Relaxed structures from a DFT study of these cases:
- the reaction O-H* + Ru(EtCp)2 → O-Ru(EtCp)* + EtCpH (Ru(EtCp)2 = bis(ethylcyclopentadienyl)ruthenium) at a full inhibitor layer of ethanol (bound by EtOH + OH* → C2H5O* + H2O; 5.9 per nm²), less one molecule per cell, on amorphous HfO2 with 6.7 OH per nm²
- bis(ethylcyclopentadienyl)ruthenium adsorbed on a full inhibitor layer of ethanol (bound by EtOH + OH* → C2H5O* + H2O; 5.9 per nm²), less one molecule per cell, on amorphous HfO2 with 6.7 OH per nm²
- the reaction [C2H5O]* + Ru(EtCp)2 → EtCp* + [C2H5O]Ru(EtCp) (Ru(EtCp)2 = bis(ethylcyclopentadienyl)ruthenium) at a full inhibitor layer of ethanol (bound by EtOH + OH* → C2H5O* + H2O; 5.9 per nm²), less one molecule per cell, on amorphous HfO2 with 6.7 OH per nm²
- the reaction [C2H5O]* + Ru(EtCp)2 → EtCp* + [C2H5O]Ru(EtCp) (Ru(EtCp)2 = bis(ethylcyclopentadienyl)ruthenium) at a full inhibitor layer of ethanol (bound by EtOH + OH* → C2H5O* + H2O; 5.9 per nm²) on amorphous HfO2 with 6.7 OH per nm²
- bis(ethylcyclopentadienyl)ruthenium adsorbed on a full inhibitor layer of ethanol (bound by EtOH + OH* → C2H5O* + H2O; 5.9 per nm²) on amorphous HfO2 with 6.7 OH per nm²
- the reaction O-H* + Ru(EtCp)2 → O-Ru(EtCp)* + EtCpH (Ru(EtCp)2 = bis(ethylcyclopentadienyl)ruthenium) at a full inhibitor layer of ethanol (bound by EtOH + OH* → C2H5O* + H2O; 5.9 per nm²) on amorphous HfO2 with 6.7 OH per nm²

They can include metastable forms and reference structures, such as a clean host or a free molecule. Learned potentials proposed many of the starting structures, and made any amorphous part.

A slab (C12H38Hf28O63), relaxed in r2SCAN+rVV10 with the first 49 atoms held:
141
Lattice="11.0452 0 0 -0.3012 10.8186 0 0 0 30" pbc="T T F"
H 3.936 6.808 6
O 4.147 7.473 6.655
H 0.503 1.544 7.021
H 2.618 3.776 7.005
O 1.034 0.885 7.479
O 1.971 3.436 7.627
H 6.892 8.544 7.691
O 1.544 9.102 7.87
O 9.528 8.735 8.066
Hf 3.057 7.979 8.209
H 4.377 10.627 8.22
O 2.018 6.307 8.3
O 4.565 9.685 8.312
O 6.901 8.257 8.61
Hf -0.088 9.996 8.559
O 10.165 4.413 8.75
Hf 2.333 1.742 8.914
O 4.261 1.958 8.916
Hf 1.026 4.792 8.981
H 6.879 6.044 8.958
O 9.872 0.572 9.287
O 6.962 5.309 9.578
O 7.571 2.533 9.751
Hf 8.725 8.243 9.782
O 1.72 0.124 9.932
Hf 5.617 9.168 10.042
O 1.548 3.061 10.13
Hf 8.717 4.309 10.109
O 3.958 7.954 10.117
Hf 5.618 2.347 10.356
O 9.403 6.454 10.389
O 10.53 9.066 10.431
O 5.564 0.263 10.567
Hf 8.797 1.012 10.78
O 7.66 9.826 10.836
O 0.983 5.385 10.872
O 5.046 4.194 10.951
O 6.887 7.56 10.973
O 9.74 2.813 11.216
Hf 6.206 5.764 11.69
O 1.466 8.172 11.661
Hf 0.733 10.249 11.7
Hf -0.152 6.857 11.828
Hf 0.517 3.438 11.92
O 7.726 4.499 11.956
O 4.279 2.079 12.061
O 6.846 1.814 12.203
Hf 3.387 7.977 12.179
O 5.192 9.052 12.168
O 9.97 0.18 12.261
O 4.174 6.121 12.348
O 1 1.492 12.356
Hf 5.155 0.296 12.633
O 10.28 5.04 12.587
O 2.787 10.191 12.551
Hf 4.039 3.961 12.818
O 9.406 8.107 12.805
Hf 7.378 8.682 12.752
O 2.071 4.001 13.152
O 6.754 6.882 13.466
O 6.71 10.46 13.476
Hf 7.474 3.15 13.588
O 5.8 4.311 13.621
O 0.447 9.913 13.733
O 0.397 6.872 13.902
Hf 10.784 1.071 13.994
O -0.06 3.16 14.207
O 3.018 8.115 14.242
O 8.857 1.748 14.287
O 4.472 0.042 14.539
Hf 10.241 5.152 14.567
Hf 10.155 8.61 14.747
O 8.293 4.708 14.836
Hf 2.247 10.088 14.763
O 3.861 2.793 14.885
O 7.912 8.748 14.876
O 6.532 1.879 15.012
H 5.694 5.003 14.961
Hf 7.887 0.152 15.134
O 1.543 1.234 15.099
Hf 1.872 3.346 15.119
O 3.225 5.212 15.131
Hf 1.933 6.791 15.342
Hf 7.475 6.658 15.392
O 9.605 10.524 15.387
O 9.509 6.841 15.606
O 0.761 5.042 15.798
O 5.809 5.452 15.87
O 0.999 8.625 15.86
Hf 4.846 1.443 15.951
O 6.5 0.026 16.714
O 3.077 10.792 16.704
Hf 4.181 4.863 16.967
H 7.828 3.11 17.093
H 5.99 9.98 17.088
O 2.492 3.516 17.187
O 2.914 6.606 17.211
O 7.124 7.362 17.226
O 5.147 2.929 17.432
H 8.456 8.929 17.465
H 2.002 1.056 17.795
H 2.964 8.567 17.77
C 2.574 0.127 17.874
H 7.304 4.57 17.934
H 1.549 10.125 17.909
H 0.745 2.825 18.034
C 7.454 3.495 18.045
H 0.954 4.577 18.067
C 7.903 8.177 18.057
C 1.479 3.626 18.198
H 9.558 6.813 18.213
C 2.894 7.589 18.247
C 6.167 2.802 18.44
H 0.756 7.642 18.436
H 6.356 1.735 18.598
O 4.847 5.386 18.712
H 7.244 8.744 18.734
H 8.213 3.327 18.815
H 3.78 7.449 18.865
C 8.894 7.369 18.878
C 3.444 0.141 19.115
H 4.123 0.997 19.103
C 1.631 7.487 19.07
H 3.744 10.05 19.184
H 5.77 3.218 19.37
H 1.554 6.507 19.546
H 8.369 6.657 19.517
H 9.5 8.023 19.51
C 2.066 3.523 19.587
H 5.761 7.011 19.554
H 2.583 2.575 19.732
H 2.78 4.329 19.76
C 5.53 5.962 19.783
H 6.497 5.455 19.905
H 1.626 8.25 19.853
H 2.831 0.214 20.017
H 1.27 3.604 20.332
H 3.779 6.369 20.99
C 4.742 5.861 21.077
H 4.554 4.816 21.332
H 5.301 6.319 21.896

A slab (C12H38Hf28O63), relaxed in r2SCAN+rVV10 with the first 49 atoms held:
141
Lattice="11.0452 0 0 -0.3012 10.8186 0 0 0 30" pbc="T T F"
H 3.936 6.808 6
O 4.147 7.473 6.655
H 0.503 1.544 7.021
H 2.618 3.776 7.005
O 1.034 0.885 7.479
O 1.971 3.436 7.627
H 6.892 8.544 7.691
O 1.544 9.102 7.87
O 9.528 8.735 8.066
Hf 3.057 7.979 8.209
H 4.377 10.627 8.22
O 2.018 6.307 8.3
O 4.565 9.685 8.312
O 6.901 8.257 8.61
Hf -0.088 9.996 8.559
O 10.165 4.413 8.75
Hf 2.333 1.742 8.914
O 4.261 1.958 8.916
Hf 1.026 4.792 8.981
H 6.879 6.044 8.958
O 9.872 0.572 9.287
O 6.962 5.309 9.578
O 7.571 2.533 9.751
Hf 8.725 8.243 9.782
O 1.72 0.124 9.932
Hf 5.617 9.168 10.042
O 1.548 3.061 10.13
Hf 8.717 4.309 10.109
O 3.958 7.954 10.117
Hf 5.618 2.347 10.356
O 9.403 6.454 10.389
O 10.53 9.066 10.431
O 5.564 0.263 10.567
Hf 8.797 1.012 10.78
O 7.66 9.826 10.836
O 0.983 5.385 10.872
O 5.046 4.194 10.951
O 6.887 7.56 10.973
O 9.74 2.813 11.216
Hf 6.206 5.764 11.69
O 1.466 8.172 11.661
Hf 0.733 10.249 11.7
Hf -0.152 6.857 11.828
Hf 0.517 3.438 11.92
O 7.726 4.499 11.956
O 4.279 2.079 12.061
O 6.846 1.814 12.203
Hf 3.387 7.977 12.179
O 5.192 9.052 12.168
O 9.969 0.18 12.261
O 1 1.492 12.357
O 4.175 6.12 12.351
Hf 5.154 0.297 12.632
O 10.281 5.039 12.588
O 2.785 10.191 12.551
Hf 4.039 3.961 12.822
O 9.408 8.105 12.804
Hf 7.38 8.682 12.751
O 2.07 4.001 13.153
O 6.754 6.882 13.466
O 6.711 10.461 13.473
Hf 7.474 3.151 13.588
O 5.8 4.311 13.628
O 0.447 9.913 13.733
O 0.398 6.87 13.9
Hf 10.785 1.072 13.995
O -0.059 3.161 14.211
O 3.02 8.114 14.24
O 8.857 1.749 14.286
O 4.472 0.037 14.538
Hf 10.242 5.15 14.569
Hf 10.159 8.61 14.749
O 8.293 4.709 14.835
Hf 2.246 10.088 14.763
O 3.858 2.781 14.874
O 7.914 8.749 14.872
O 6.535 1.877 15.015
H 5.696 5.005 14.973
Hf 7.888 0.15 15.132
O 1.542 1.234 15.1
Hf 1.875 3.347 15.123
O 3.228 5.201 15.134
Hf 1.937 6.786 15.335
Hf 7.478 6.663 15.391
O 9.607 10.524 15.387
O 9.51 6.84 15.607
O 0.762 5.042 15.802
Hf 4.845 1.44 15.947
O 5.812 5.46 15.88
O 0.999 8.62 15.857
O 6.493 0.007 16.703
O 3.072 10.799 16.703
Hf 4.188 4.878 16.984
H 7.83 3.192 17.051
H 5.978 9.954 17.057
O 2.508 3.525 17.194
O 2.929 6.619 17.192
O 7.128 7.379 17.224
O 5.153 2.938 17.418
H 8.558 8.866 17.43
H 2.799 8.589 17.691
H 2.027 1.086 17.808
C 2.578 0.143 17.876
H 1.532 10.159 17.91
H 0.735 2.905 18.044
C 7.459 3.523 18.023
H 7.282 4.599 17.963
C 7.941 8.179 18.038
H 1.035 4.641 18.119
C 1.512 3.662 18.22
C 2.938 7.635 18.196
H 9.5 6.72 18.293
C 6.195 2.777 18.397
H 6.414 1.708 18.487
H 0.868 7.401 18.72
H 3.922 7.631 18.66
H 7.309 8.821 18.672
H 8.23 3.34 18.776
O 4.784 5.392 18.766
C 8.853 7.342 18.917
C 3.457 0.125 19.112
H 4.149 0.971 19.107
C 1.844 7.409 19.212
H 3.743 10.024 19.159
H 5.808 3.117 19.36
H 9.481 7.979 19.545
C 2.106 3.49 19.6
H 8.263 6.689 19.564
H 2.548 2.503 19.724
H 1.985 6.459 19.73
H 2.882 4.238 19.776
H 6.474 5.252 19.899
H 5.784 7.662 19.855
H 2.853 0.192 20.02
C 5.42 5.542 20
H 1.844 8.21 19.956
H 1.326 3.62 20.355
C 5.358 6.951 20.564
H 4.968 4.846 20.723
H 4.332 7.247 20.791
H 5.938 6.999 21.488

A slab (C26H56Hf28O63Ru), relaxed in r2SCAN+rVV10 with the first 49 atoms held:
174
Lattice="11.0452 0 0 -0.3012 10.8186 0 0 0 32.5" pbc="T T F"
H 3.936 6.808 6
O 4.147 7.473 6.655
H 0.503 1.544 7.021
H 2.618 3.776 7.005
O 1.034 0.885 7.479
O 1.971 3.436 7.627
H 6.892 8.544 7.691
O 1.544 9.102 7.869
O 9.528 8.735 8.066
Hf 3.057 7.979 8.209
H 4.377 10.627 8.22
O 2.018 6.307 8.3
O 4.565 9.685 8.312
O 6.901 8.257 8.61
Hf -0.088 9.996 8.559
O 10.165 4.413 8.75
Hf 2.333 1.742 8.914
O 4.261 1.958 8.916
Hf 1.026 4.792 8.981
H 6.879 6.044 8.958
O 9.872 0.572 9.287
O 6.962 5.309 9.578
O 7.571 2.533 9.751
Hf 8.725 8.243 9.782
O 1.72 0.124 9.932
Hf 5.617 9.168 10.042
O 1.548 3.061 10.13
Hf 8.717 4.309 10.109
O 3.958 7.954 10.117
Hf 5.618 2.347 10.356
O 9.403 6.454 10.389
O 10.53 9.066 10.431
O 5.564 0.263 10.567
Hf 8.797 1.012 10.78
O 7.66 9.826 10.836
O 0.983 5.385 10.872
O 5.046 4.194 10.951
O 6.887 7.56 10.973
O 9.74 2.813 11.216
Hf 6.206 5.764 11.69
O 1.466 8.172 11.661
Hf 0.733 10.249 11.7
Hf -0.152 6.857 11.828
Hf 0.517 3.438 11.92
O 7.726 4.499 11.956
O 4.279 2.079 12.061
O 6.846 1.814 12.203
Hf 3.387 7.977 12.179
O 5.192 9.052 12.168
O 9.907 0.177 12.286
O 0.945 1.465 12.321
O 4.15 6.11 12.326
O 10.275 5.026 12.547
O 2.796 10.195 12.58
Hf 5.182 0.313 12.693
Hf 4.016 4.014 12.727
O 9.381 8.094 12.803
Hf 7.349 8.662 12.776
O 2.095 3.824 13.184
O 6.724 6.848 13.455
O 6.692 10.419 13.545
Hf 7.405 3.108 13.624
O 5.714 4.243 13.65
O 0.431 9.896 13.711
O 0.413 6.832 13.858
Hf 10.728 1.06 13.976
O 10.944 3.139 14.192
O 3.024 8.091 14.237
O 8.801 1.743 14.432
Hf 10.223 5.12 14.519
O 4.454 0.044 14.618
Hf 10.158 8.577 14.715
Hf 2.238 10.088 14.748
O 8.253 4.725 14.769
O 6.374 1.795 14.889
O 1.53 1.217 15.019
H 5.523 5.165 14.992
O 7.86 8.673 14.958
O 3.176 5.118 15.079
Hf 1.853 3.321 15.192
Hf 7.852 0.097 15.256
Hf 1.941 6.748 15.317
Hf 7.495 6.599 15.416
O 9.591 10.473 15.351
O 9.535 6.803 15.535
O 3.828 2.811 15.578
O 0.729 5.017 15.762
O 0.961 8.581 15.823
O 5.691 5.551 15.9
Hf 4.974 1.274 16.182
H 7.849 2.782 16.583
O 2.94 10.772 16.759
Hf 4.122 4.615 16.948
O 6.768 0.233 16.982
H 7.516 4.441 17.079
H 1.407 0.774 17.177
H 9.548 1.424 17.196
O 2.871 6.531 17.158
C 7.715 3.441 17.437
O 2.259 3.574 17.372
O 7.585 6.669 17.419
H 10.001 9.672 17.434
O 5.355 2.889 17.553
C 2.131 0.105 17.653
H 3.052 8.5 17.71
H 9.593 6.431 17.828
H 1.344 9.951 17.753
H 0.651 4.737 17.944
H 8.655 3.481 17.988
C 9.641 0.876 18.122
H 0.46 2.994 18.16
C 2.865 7.526 18.174
H 0.725 7.785 18.239
C 9.698 10.317 18.237
C 6.572 2.985 18.304
C 1.173 3.827 18.258
C 8.663 6.776 18.303
H 6.256 8.078 18.341
H 4.663 10.227 18.319
H 8.819 7.835 18.548
H 6.786 2.003 18.729
O 4.528 5.211 18.804
H 3.69 7.305 18.848
H 3.076 1.571 18.902
C 1.546 7.566 18.926
C 2.485 0.66 19.008
H 6.426 3.687 19.122
C 6.187 8.87 19.077
Ru 7.659 10.596 19.075
C 5.031 9.815 19.254
C 9.43 1.422 19.416
H 8.496 4.921 19.423
H 1.342 6.615 19.421
H 1.56 0.924 19.528
C 8.445 5.996 19.594
C 9.679 10.011 19.621
H 2.724 10.765 19.627
H 9.187 2.445 19.66
C 1.593 3.964 19.706
H 1.576 8.353 19.688
H 4.178 9.301 19.729
H 2.281 4.798 19.816
H 4.97 1.861 19.887
H 7.464 6.212 20.019
H 2.079 3.066 20.086
H 9.92 9.051 20.057
C 4.765 5.026 20.16
C 6.972 8.916 20.241
C 5.652 10.813 20.212
H 0.707 4.165 20.318
H 5.838 4.879 20.347
H 9.217 6.255 20.328
C 9.639 0.373 20.363
H 4.269 4.108 20.511
H 7.703 8.193 20.562
C 5.291 1.236 20.723
H 4.853 7.105 20.754
H 3.247 6.384 20.945
C 6.644 10.126 20.934
C 4.318 6.193 21.032
H 4.364 0.937 21.231
H 7.077 2.364 21.2
C 6.146 2.054 21.681
C 9.744 0.532 21.844
H 0.375 1.915 21.757
H 0.851 0.225 21.911
H 7.086 10.45 21.862
H 5.617 2.954 21.994
H 4.543 5.973 22.08
C 0.116 0.967 22.231
H 9.021 1.272 22.195
H 9.209 10.403 22.337
H 6.397 1.492 22.583
H 0.199 1.089 23.312

A slab (C19H46Hf28O63Ru), relaxed in r2SCAN+rVV10 with the first 49 atoms held:
157
Lattice="11.0452 0 0 -0.3012 10.8186 0 0 0 32.5" pbc="T T F"
H 3.936 6.808 6
O 4.147 7.473 6.655
H 0.503 1.544 7.021
H 2.618 3.776 7.005
O 1.034 0.885 7.479
O 1.971 3.436 7.627
H 6.892 8.544 7.691
O 1.544 9.102 7.869
O 9.528 8.735 8.066
Hf 3.057 7.979 8.209
H 4.377 10.627 8.22
O 2.018 6.307 8.3
O 4.565 9.685 8.312
O 6.901 8.257 8.61
Hf -0.088 9.996 8.559
O 10.165 4.413 8.75
Hf 2.333 1.742 8.914
O 4.261 1.958 8.916
Hf 1.026 4.792 8.981
H 6.879 6.044 8.958
O 9.872 0.572 9.287
O 6.962 5.309 9.578
O 7.571 2.533 9.751
Hf 8.725 8.243 9.782
O 1.72 0.124 9.932
Hf 5.617 9.168 10.042
O 1.548 3.061 10.13
Hf 8.717 4.309 10.109
O 3.958 7.954 10.117
Hf 5.618 2.347 10.356
O 9.403 6.454 10.389
O 10.53 9.066 10.431
O 5.564 0.263 10.567
Hf 8.797 1.012 10.78
O 7.66 9.826 10.836
O 0.983 5.385 10.872
O 5.046 4.194 10.951
O 6.887 7.56 10.973
O 9.74 2.813 11.216
Hf 6.206 5.764 11.69
O 1.466 8.172 11.661
Hf 0.733 10.249 11.7
Hf -0.152 6.857 11.828
Hf 0.517 3.438 11.92
O 7.726 4.499 11.956
O 4.279 2.079 12.061
O 6.846 1.814 12.203
Hf 3.387 7.977 12.179
O 5.192 9.052 12.168
O 9.949 0.172 12.26
O 0.976 1.477 12.335
O 4.158 6.111 12.327
O 10.29 5.031 12.587
O 2.798 10.187 12.567
Hf 5.173 0.31 12.665
Hf 4.017 4.01 12.735
O 9.386 8.088 12.794
Hf 7.361 8.679 12.766
O 2.093 3.84 13.174
O 6.718 6.858 13.469
O 6.698 10.442 13.503
Hf 7.444 3.12 13.609
O 5.735 4.246 13.625
O 0.451 9.889 13.717
O 0.375 6.863 13.903
Hf 10.775 1.06 13.974
O -0.078 3.151 14.234
O 3.017 8.095 14.236
O 8.854 1.753 14.333
O 4.455 0.101 14.569
Hf 10.217 5.143 14.571
Hf 10.146 8.568 14.728
O 8.255 4.699 14.834
Hf 2.247 10.098 14.763
O 6.463 1.845 14.921
O 7.89 8.706 14.891
H 5.632 4.922 15.004
O 1.543 1.203 15.079
O 3.157 5.123 15.081
Hf 7.899 0.143 15.177
Hf 1.848 3.334 15.196
O 9.619 10.483 15.318
Hf 7.418 6.614 15.39
Hf 1.947 6.773 15.351
O 3.855 2.825 15.516
O 9.458 6.815 15.623
O 0.727 5.051 15.803
O 5.752 5.367 15.903
O 0.975 8.605 15.861
Hf 4.996 1.297 16.137
O 3.102 10.726 16.725
O 6.745 0.143 16.867
Hf 4.112 4.597 16.941
H 10.261 1.467 17.019
O 3.004 6.574 17.128
O 6.942 7.224 17.243
O 2.252 3.519 17.324
H 7.856 3.884 17.45
O 5.295 2.839 17.577
H 3.301 8.533 17.648
H 10.524 9.715 17.599
H 1.966 0.952 17.76
C 2.611 0.077 17.895
C 9.998 0.957 17.933
H 0.272 3.739 17.875
H 1.666 10.021 18.005
C 3.102 7.576 18.139
H 8.535 8.12 18.149
C 7.45 7.987 18.249
H 6.926 9.01 18.197
C 10.003 10.404 18.25
C 1.274 3.906 18.289
H 6.728 4.98 18.252
H 0.977 7.871 18.33
Ru 7.916 10.679 18.272
C 7.263 4.038 18.357
H 1.355 4.98 18.471
H 6.846 1.936 18.566
C 6.302 2.889 18.581
H 3.961 7.333 18.765
O 4.318 5.066 18.864
C 9.313 1.515 19.045
C 1.836 7.654 18.97
C 3.488 0.246 19.122
H 4.068 1.173 19.064
H 8.962 2.528 19.124
H 7.938 4.148 19.211
H 3.879 10.223 19.218
H 1.196 2.074 19.442
H 1.656 6.716 19.492
H 5.829 2.968 19.56
C 1.43 3.13 19.58
C 7.103 7.457 19.633
C 9.54 10.147 19.577
H 6.028 7.281 19.699
H 1.92 8.446 19.72
H 7.616 6.512 19.811
H 2.879 0.299 20.028
H 2.449 3.213 19.958
C 9.183 0.496 20.058
H 9.599 9.2 20.094
C 4.557 4.863 20.217
H 0.747 3.531 20.334
H 5.624 5.033 20.435
H 7.394 8.172 20.406
H 4.351 3.817 20.497
H 3.896 6.811 20.924
H 2.661 5.547 21.002
C 3.725 5.752 21.128
H 7.606 1.257 21.254
C 8.526 0.678 21.384
H 7.935 10.522 21.784
H 9.72 2.388 21.992
H 3.989 5.557 22.171
C 9.452 1.399 22.368
H 10.376 0.838 22.515
H 8.968 1.524 23.337
